Relaxed structures: I4/mcm Ni2B(101) on Fm-3m Au(110)

3 cells of Ni2B(101) on 4 of Au(110), with [1-1-1] along [001]; the film is strained by +3.8% and −3.5% in the plane and +0.1% along its normal. The learned potential PET-MAD placed the film on the substrate, for up to three pairs of terminations. DFT then relaxed up to 6 Å on each side of the interface, with the rest of the substrate held and the rest of the film rigid, and the same atoms of each slab alone.

The interface (32 Au, 21 B and 42 Ni atoms), relaxed in r2SCAN+rVV10:
95
Lattice="0 4.1116 0 -11.6294 0 0 0 0 35.84" pbc="T T F"
Au -10.17 2.052 7.031
Au -7.262 2.052 7.031
Au -4.355 2.052 7.031
Au -1.448 2.052 7.031
Au -11.625 4.108 8.29
Au -8.717 4.108 8.29
Au -5.81 4.108 8.29
Au -2.903 4.108 8.29
Au -10.172 2.054 9.873
Au -7.264 2.054 9.873
Au -4.357 2.054 9.873
Au -1.45 2.054 9.873
Au -11.628 0.001 11.288
Au -8.72 0.001 11.288
Au -5.813 0.001 11.288
Au -2.906 0.001 11.288
Au -7.289 2.049 12.734
Au -4.341 2.076 12.731
Au -10.21 2.029 12.8
Au -1.443 2.076 12.774
Au -5.825 0.005 14.146
Au -2.885 0.092 14.218
Au -8.755 4.046 14.155
Au -11.626 4.081 14.266
Au -7.23 1.913 15.638
Au -4.392 2.211 15.603
Au -1.434 2.201 15.726
Au -10.243 1.761 15.865
Au -8.632 3.831 16.915
Au -2.992 0.428 17.052
Au -5.821 4.061 17.084
Au -11.522 3.623 17.516
Ni -5.953 1.958 18.797
Ni -9.71 0.772 18.883
Ni -2.076 3.129 18.852
B -2.537 1.148 19.127
B -10.264 2.699 19.169
B -6.428 3.993 19.179
Ni -4.351 0.064 19.303
Ni -0.456 1.458 19.263
Ni -8.252 2.889 19.311
Ni -7.692 0.859 20.401
Ni -3.818 2.148 20.394
Ni -11.591 3.558 20.408
B -5.625 1.01 20.597
B -1.748 2.305 20.634
B -9.505 3.811 20.633
Ni -2.237 0.248 20.924
Ni -6.104 3.029 20.928
Ni -9.984 1.715 20.988
Ni -4.319 0.132 21.986
Ni -0.448 1.492 21.991
Ni -8.172 2.904 21.992
B -8.656 0.806 22.271
B -4.781 2.157 22.265
B -0.906 3.523 22.277
Ni -6.588 1.017 22.518
Ni -2.718 2.378 22.519
Ni -10.468 3.761 22.52
Ni -2.182 0.366 23.585
Ni -9.935 1.737 23.585
Ni -6.058 3.107 23.585
B -0.122 0.593 23.851
B -7.875 1.963 23.851
B -3.998 3.334 23.851
Ni -4.474 1.24 24.116
Ni -0.598 2.61 24.116
Ni -8.35 3.981 24.116
Ni -6.557 1.085 25.192
Ni -2.68 2.456 25.192
Ni -10.433 3.826 25.192
B -3.146 0.364 25.451
B -10.899 1.734 25.451
B -7.022 3.105 25.451
Ni -1.084 0.593 25.691
Ni -8.837 1.964 25.691
Ni -4.96 3.334 25.691
Ni -4.439 1.32 26.733
Ni -0.562 2.691 26.733
Ni -8.315 4.061 26.733
B -6.221 0.172 27.066
B -2.344 1.542 27.066
B -10.097 2.913 27.066
Ni -10.599 0.834 27.34
Ni -6.722 2.204 27.34
Ni -2.846 3.575 27.34
Ni -1.074 0.694 28.405
Ni -8.827 2.064 28.405
Ni -4.951 3.435 28.405
B -5.389 1.304 28.567
B -1.512 2.675 28.567
B -9.265 4.045 28.567
Ni -7.203 0.201 28.796
Ni -3.327 1.572 28.796
Ni -11.08 2.942 28.796

The strained slab of I4/mcm Ni2B(101) alone (21 B and 42 Ni atoms), relaxed in r2SCAN+rVV10:
63
Lattice="0 4.1116 0 -11.6294 0 0 0 0 23.04" pbc="T T F"
Ni -9.806 0.587 6.564
Ni -5.93 1.957 6.564
Ni -2.053 3.328 6.564
B -2.507 1.246 6.819
B -10.26 2.617 6.819
B -6.383 3.987 6.819
Ni -4.37 0.105 6.975
Ni -0.494 1.476 6.975
Ni -8.247 2.846 6.975
Ni -7.687 0.818 8.04
Ni -3.811 2.189 8.04
Ni -11.563 3.559 8.04
B -5.614 1.02 8.299
B -1.737 2.391 8.299
B -9.49 3.761 8.299
Ni -2.221 0.313 8.627
Ni -9.974 1.683 8.627
Ni -6.097 3.054 8.627
Ni -4.3 0.154 9.664
Ni -0.423 1.524 9.664
Ni -8.176 2.895 9.664
B -8.639 0.802 9.934
B -4.763 2.173 9.934
B -0.886 3.543 9.934
Ni -6.582 1.028 10.176
Ni -2.706 2.399 10.176
Ni -10.459 3.769 10.176
Ni -2.162 0.385 11.254
Ni -9.915 1.755 11.254
Ni -6.038 3.126 11.254
B -0.101 0.611 11.52
B -7.854 1.982 11.52
B -3.978 3.352 11.52
Ni -4.454 1.258 11.785
Ni -0.577 2.629 11.785
Ni -8.33 3.999 11.785
Ni -6.537 1.103 12.861
Ni -2.66 2.474 12.861
Ni -10.413 3.845 12.861
B -3.126 0.382 13.12
B -10.879 1.752 13.12
B -7.002 3.123 13.12
Ni -1.064 0.611 13.36
Ni -8.817 1.982 13.36
Ni -4.94 3.352 13.36
Ni -4.418 1.339 14.402
Ni -0.542 2.709 14.402
Ni -8.295 4.08 14.402
B -6.2 0.19 14.734
B -2.324 1.561 14.734
B -10.077 2.931 14.734
Ni -10.579 0.852 15.009
Ni -6.702 2.222 15.009
Ni -2.826 3.593 15.009
Ni -1.054 0.712 16.073
Ni -8.807 2.082 16.073
Ni -4.931 3.453 16.073
B -5.369 1.323 16.236
B -1.492 2.693 16.236
B -9.245 4.064 16.236
Ni -7.183 0.22 16.465
Ni -3.307 1.59 16.465
Ni -11.06 2.961 16.465
